Relaxed surfaces of C (R-3m)

Miller indices refer to the conventional cell with roughly a = 9.2 Å, c = 24.6 Å. A slab's termination, or an adsorbate's site, needn't be the most stable one. Unless it was free, the lattice is the bulk crystal's, which may come from another functional.

A (10-14) slab (C180), relaxed in r2SCAN+rVV10:
180
Lattice="9.1504 0 0 0 13.3561 0 0 0 29.1676" pbc="T T F"
C 3.153 0.994 6.529
C 5.998 0.994 6.529
C 3.88 2.236 6.468
C 5.27 2.236 6.468
C 3.853 13.145 6.583
C 5.297 13.145 6.583
C 3.149 3.218 7.238
C 6.001 3.218 7.238
C 1.974 1.199 7.337
C 7.177 1.199 7.337
C 3.407 12.12 7.483
C 5.744 12.12 7.483
C 1.981 2.6 7.777
C 7.169 2.6 7.777
C 3.852 4.158 7.996
C 5.299 4.158 7.996
C 4.575 11.484 8.046
C 1.518 0.199 8.168
C 7.633 0.199 8.168
C 2.274 12.346 8.274
C 6.876 12.346 8.274
C 1.539 2.958 9.042
C 7.611 2.958 9.042
C 3.395 4.507 9.297
C 5.755 4.507 9.297
C 4.575 11.093 9.38
C 0.796 0.479 9.477
C 8.355 0.479 9.477
C 2.271 11.932 9.659
C 6.88 11.932 9.659
C 2.245 3.922 9.799
C 6.905 3.922 9.799
C 0.797 2.008 9.947
C 8.354 2.008 9.947
C 4.575 4.736 10.142
C 3.406 11.316 10.199
C 5.744 11.316 10.199
C 1.516 12.884 10.407
C 7.634 12.884 10.407
C 1.481 2.304 11.262
C 7.669 2.304 11.262
C 2.04 3.709 11.27
C 7.11 3.709 11.27
C 0.705 6.019 11.433
C 8.445 6.019 11.433
C 1.408 7.214 11.41
C 7.743 7.214 11.41
C 0.699 8.444 11.357
C 8.451 8.444 11.357
C 4.575 4.431 11.452
C 3.851 11.687 11.507
C 5.299 11.687 11.507
C 1.978 13.275 11.646
C 7.173 13.275 11.646
C 1.969 1.332 12.058
C 7.182 1.332 12.058
C 1.243 4.794 12.115
C 7.907 4.794 12.115
C 1.421 9.429 12.135
C 7.729 9.429 12.135
C 3.331 3.959 12.17
C 5.819 3.959 12.17
C 2.605 7.42 12.238
C 6.545 7.42 12.238
C 3.152 12.669 12.206
C 5.998 12.669 12.206
C 2.585 8.822 12.676
C 6.565 8.822 12.676
C 0 4.321 12.833
C 3.167 1.544 12.883
C 5.983 1.544 12.883
C 3.869 2.737 12.855
C 5.281 2.737 12.855
C 0.723 10.381 12.881
C 8.427 10.381 12.881
C 3.875 0.315 12.953
C 5.276 0.315 12.953
C 2.538 5.041 13.015
C 6.612 5.041 13.015
C 3.099 6.444 13.024
C 6.051 6.444 13.024
C 3.039 9.203 13.929
C 6.111 9.203 13.929
C 0 4.018 14.146
C 1.18 10.742 14.177
C 7.97 10.742 14.177
C 3.782 6.736 14.342
C 5.368 6.736 14.342
C 2.334 4.827 14.487
C 6.816 4.827 14.487
C 2.334 10.165 14.681
C 6.816 10.165 14.681
C 3.782 8.257 14.826
C 5.368 8.257 14.826
C 1.18 4.25 14.991
C 7.97 4.25 14.991
C 0 10.975 15.021
C 3.039 5.789 15.239
C 6.111 5.789 15.239
C 3.099 8.549 16.143
C 6.051 8.549 16.143
C 3.875 1.321 16.214
C 5.276 1.321 16.214
C 2.538 9.951 16.153
C 6.612 9.951 16.153
C 3.167 0.092 16.285
C 5.983 0.092 16.285
C 0.723 4.611 16.286
C 8.427 4.611 16.286
C 0 10.671 16.335
C 3.869 12.256 16.312
C 5.281 12.256 16.312
C 2.585 6.171 16.492
C 6.565 6.171 16.492
C 2.605 7.572 16.929
C 6.545 7.572 16.929
C 3.152 2.323 16.962
C 5.998 2.323 16.962
C 1.421 5.563 17.032
C 7.729 5.563 17.032
C 3.331 11.033 16.997
C 5.819 11.033 16.997
C 1.969 0.304 17.109
C 7.182 0.304 17.109
C 1.243 10.198 17.053
C 7.907 10.198 17.053
C 1.978 1.717 17.522
C 7.173 1.717 17.522
C 3.851 3.305 17.66
C 5.299 3.305 17.66
C 0.705 8.973 17.735
C 8.445 8.973 17.735
C 4.575 10.561 17.715
C 0.699 6.548 17.81
C 8.451 6.548 17.81
C 1.408 7.778 17.757
C 7.743 7.778 17.757
C 2.04 11.283 17.897
C 7.11 11.283 17.897
C 1.481 12.688 17.905
C 7.669 12.688 17.905
C 1.516 2.108 18.76
C 7.634 2.108 18.76
C 3.406 3.676 18.969
C 5.744 3.676 18.969
C 4.575 10.256 19.026
C 0.797 12.984 19.22
C 8.354 12.984 19.22
C 2.245 11.07 19.368
C 6.905 11.07 19.368
C 2.271 3.061 19.508
C 6.88 3.061 19.508
C 0.796 1.157 19.691
C 8.355 1.157 19.691
C 4.575 3.899 19.787
C 3.395 10.485 19.871
C 5.755 10.485 19.871
C 1.539 12.034 20.126
C 7.611 12.034 20.126
C 2.274 2.646 20.893
C 6.876 2.646 20.893
C 1.518 1.437 20.999
C 7.633 1.437 20.999
C 4.575 3.508 21.122
C 3.852 10.834 21.172
C 5.299 10.834 21.172
C 1.981 12.392 21.391
C 7.169 12.392 21.391
C 3.407 2.873 21.685
C 5.744 2.873 21.685
C 1.974 0.437 21.831
C 7.177 0.437 21.831
C 3.149 11.774 21.93
C 6.001 11.774 21.93
C 3.153 0.642 22.638
C 5.998 0.642 22.638
C 3.853 1.847 22.584
C 5.297 1.847 22.584
C 3.88 12.756 22.7
C 5.27 12.756 22.7

A (01-15) slab (C180), relaxed in r2SCAN+rVV10:
180
Lattice="9.1504 0 0 4.5752 15.53 0 0 0 27.9537" pbc="T T F"
C 8.425 5.792 6.439
C 9.876 5.792 6.439
C 7.981 7.147 6.553
C 10.32 7.147 6.553
C 9.15 7.991 6.636
C 1.423 4.793 7.113
C 7.727 4.793 7.113
C 2.304 7.436 7.322
C 6.846 7.436 7.322
C 9.15 9.101 7.472
C 8.45 3.739 7.788
C 9.851 3.739 7.788
C 2.598 5.103 7.878
C 6.553 5.103 7.878
C 3.058 6.4 7.949
C 6.092 6.4 7.949
C 6.849 8.586 8.197
C 11.452 8.586 8.197
C 7.982 9.406 8.265
C 10.319 9.406 8.265
C 1.408 3.372 8.963
C 7.743 3.372 8.963
C 2.606 4.219 9.055
C 6.545 4.219 9.055
C 3.779 6.936 9.168
C 5.371 6.936 9.168
C 3.059 8.26 9.366
C 6.092 8.26 9.366
C 8.428 9.888 9.541
C 9.873 9.888 9.541
C 8.444 2.976 10.089
C 9.856 2.976 10.089
C 3.094 4.621 10.245
C 6.057 4.621 10.245
C 3.779 5.956 10.431
C 5.372 5.956 10.431
C 2.603 8.686 10.595
C 6.548 8.686 10.595
C 7.727 9.513 10.687
C 10.574 9.513 10.687
C 8.426 14.62 10.677
C 9.875 14.62 10.677
C 3.395 0.431 10.782
C 5.756 0.431 10.782
C 4.575 1.304 10.854
C 7.726 13.594 11.32
C 10.574 13.594 11.32
C 2.24 0.708 11.499
C 6.91 0.708 11.499
C 1.244 3.187 11.475
C 7.907 3.187 11.475
C 4.575 2.436 11.585
C 2.535 4.118 11.556
C 6.615 4.118 11.556
C 3.036 6.468 11.639
C 6.114 6.468 11.639
C 2.593 7.778 11.748
C 6.557 7.778 11.748
C 8.455 9.132 11.871
C 9.846 9.132 11.871
C 8.452 12.535 11.989
C 9.849 12.535 11.989
C 6.562 13.894 12.075
C 11.739 13.894 12.075
C 6.11 15.203 12.146
C 12.191 15.203 12.146
C 2.038 2.018 12.201
C 7.113 2.018 12.201
C 9.15 3.693 12.168
C 3.332 2.949 12.277
C 5.818 2.949 12.277
C 2.329 5.42 12.273
C 6.821 5.42 12.273
C 7.726 8.064 12.516
C 10.574 8.064 12.516
C 9.15 4.812 12.915
C 7.971 5.683 12.996
C 10.33 5.683 12.996
C 8.428 7.024 13.127
C 9.873 7.024 13.127
C 7.744 12.165 13.162
C 10.557 12.165 13.162
C 6.545 13.009 13.249
C 11.756 13.009 13.249
C 0.793 0.194 13.343
C 8.357 0.194 13.343
C 1.476 1.531 13.518
C 7.674 1.531 13.518
C 3.871 3.168 13.661
C 5.28 3.168 13.661
C 8.446 11.777 14.293
C 9.855 11.777 14.293
C 6.051 13.414 14.436
C 12.249 13.414 14.436
C 5.368 14.751 14.61
C 12.932 14.751 14.61
C 1.97 1.936 14.705
C 7.181 1.936 14.705
C 3.169 2.78 14.791
C 5.981 2.78 14.791
C 3.853 7.921 14.826
C 5.298 7.921 14.826
C 3.396 9.262 14.957
C 5.755 9.262 14.957
C 4.575 10.133 15.038
C 3.151 6.881 15.438
C 5.999 6.881 15.438
C 6.905 9.525 15.68
C 11.396 9.525 15.68
C 7.907 11.996 15.676
C 10.393 11.996 15.676
C 4.575 11.252 15.785
C 6.613 12.927 15.753
C 11.688 12.927 15.753
C 6.11 15.272 15.808
C 12.191 15.272 15.808
C 1.987 1.051 15.879
C 7.164 1.051 15.879
C 3.877 2.41 15.965
C 5.273 2.41 15.965
C 3.88 5.813 16.083
C 5.27 5.813 16.083
C 7.168 7.167 16.206
C 11.133 7.167 16.206
C 7.611 8.477 16.314
C 10.689 8.477 16.314
C 7.11 10.827 16.397
C 11.19 10.827 16.397
C 9.15 12.509 16.368
C 5.819 11.758 16.478
C 12.482 11.758 16.478
C 6.816 14.237 16.455
C 11.485 14.237 16.455
C 3.151 1.351 16.634
C 5.999 1.351 16.634
C 9.15 13.641 17.1
C 7.97 14.514 17.171
C 10.331 14.514 17.171
C 3.851 0.325 17.276
C 5.3 0.325 17.276
C 3.152 5.432 17.267
C 5.998 5.432 17.267
C 1.972 6.259 17.359
C 7.178 6.259 17.359
C 8.354 8.989 17.522
C 9.947 8.989 17.522
C 7.669 10.324 17.709
C 10.632 10.324 17.709
C 3.869 11.969 17.864
C 5.281 11.969 17.864
C 3.852 5.057 18.413
C 5.298 5.057 18.413
C 7.634 6.685 18.588
C 10.667 6.685 18.588
C 8.355 8.009 18.786
C 9.946 8.009 18.786
C 7.181 10.725 18.899
C 11.12 10.725 18.899
C 5.983 11.573 18.991
C 12.318 11.573 18.991
C 3.407 5.539 19.689
C 5.744 5.539 19.689
C 2.274 6.359 19.756
C 6.877 6.359 19.756
C 7.633 8.544 20.004
C 10.668 8.544 20.004
C 7.173 9.842 20.076
C 11.128 9.842 20.076
C 3.875 11.206 20.166
C 5.276 11.206 20.166
C 4.575 5.843 20.481
C 2.271 7.509 20.631
C 6.879 7.509 20.631
C 3.152 10.152 20.841
C 5.998 10.152 20.841
C 4.575 6.954 21.318
C 3.406 7.798 21.401
C 5.745 7.798 21.401
C 3.85 9.153 21.515
C 5.3 9.153 21.515

A (0001) slab (C120), relaxed in r2SCAN+rVV10:
120
Lattice="9.1504 0 0 -4.5752 7.9244 0 0 0 27.4311" pbc="T T F"
C 1.424 0.015 6.49
C 7.727 0.015 6.49
C 0.725 1.226 6.49
C 8.426 1.226 6.49
C 3.876 6.684 6.49
C 5.274 6.684 6.49
C -1.18 2.306 7.291
C 1.18 2.306 7.291
C -3.168 5.749 7.291
C 3.168 5.749 7.291
C -1.988 7.794 7.291
C 1.988 7.794 7.291
C 0 3.008 7.815
C -1.97 6.421 7.815
C 1.97 6.421 7.815
C 3.04 0.941 8.045
C 6.11 0.941 8.045
C 2.335 2.162 8.045
C 6.815 2.162 8.045
C 3.87 4.821 8.045
C 5.28 4.821 8.045
C 0 3.579 9.035
C -1.476 6.135 9.035
C 1.476 6.135 9.035
C 3.782 0.748 9.336
C 5.368 0.748 9.336
C 2.539 2.901 9.336
C 6.611 2.901 9.336
C 3.332 4.275 9.336
C 5.818 4.275 9.336
C -1.243 3.65 9.893
C 1.243 3.65 9.893
C -2.036 5.023 9.893
C 2.036 5.023 9.893
C -0.793 7.176 9.893
C 0.793 7.176 9.893
C 3.1 1.79 10.194
C 6.05 1.79 10.194
C 4.575 4.345 10.194
C -0.705 3.104 11.184
C 0.705 3.104 11.184
C -2.24 5.762 11.184
C 2.24 5.762 11.184
C -1.535 6.983 11.184
C 1.535 6.983 11.184
C 2.606 1.505 11.414
C 6.544 1.505 11.414
C 4.575 4.915 11.414
C 2.587 0.131 11.936
C 6.563 0.131 11.936
C 1.407 2.175 11.936
C 7.743 2.175 11.936
C 3.395 5.618 11.936
C 5.755 5.618 11.936
C -0.699 1.239 12.736
C 0.699 1.239 12.736
C -3.852 6.7 12.736
C 3.852 6.7 12.736
C -3.153 7.91 12.736
C 3.153 7.91 12.736
C -0.699 4.044 14.695
C 0.699 4.044 14.695
C -1.422 5.297 14.695
C 1.422 5.297 14.695
C -0.724 6.508 14.695
C 0.724 6.508 14.695
C -1.407 3.108 15.495
C 1.407 3.108 15.495
C -2.587 5.152 15.495
C 2.587 5.152 15.495
C -1.18 7.589 15.495
C 1.18 7.589 15.495
C 4.575 0.368 16.017
C 2.606 3.778 16.017
C 6.544 3.778 16.017
C -0.705 2.179 16.247
C 0.705 2.179 16.247
C -3.041 6.224 16.247
C 3.041 6.224 16.247
C -2.335 7.446 16.247
C 2.335 7.446 16.247
C 4.575 0.938 17.238
C 3.1 3.493 17.238
C 6.05 3.493 17.238
C 2.036 0.26 17.538
C 7.114 0.26 17.538
C 1.243 1.633 17.538
C 7.907 1.633 17.538
C 3.782 6.031 17.538
C 5.368 6.031 17.538
C 3.332 1.008 18.095
C 5.818 1.008 18.095
C 2.539 2.382 18.095
C 6.611 2.382 18.095
C 3.782 4.535 18.095
C 5.368 4.535 18.095
C 0 1.704 18.396
C -3.099 7.072 18.396
C 3.099 7.072 18.396
C 3.87 0.462 19.386
C 5.28 0.462 19.386
C 2.335 3.121 19.386
C 6.815 3.121 19.386
C 3.04 4.342 19.386
C 6.11 4.342 19.386
C 0 2.275 19.616
C -2.605 6.787 19.616
C 2.605 6.787 19.616
C -1.18 2.977 20.141
C 1.18 2.977 20.141
C -2.587 5.414 20.141
C 2.587 5.414 20.141
C -1.407 7.458 20.141
C 1.407 7.458 20.141
C -0.725 4.057 20.941
C 0.725 4.057 20.941
C -1.424 5.268 20.941
C 1.424 5.268 20.941
C -0.699 6.523 20.941
C 0.699 6.523 20.941
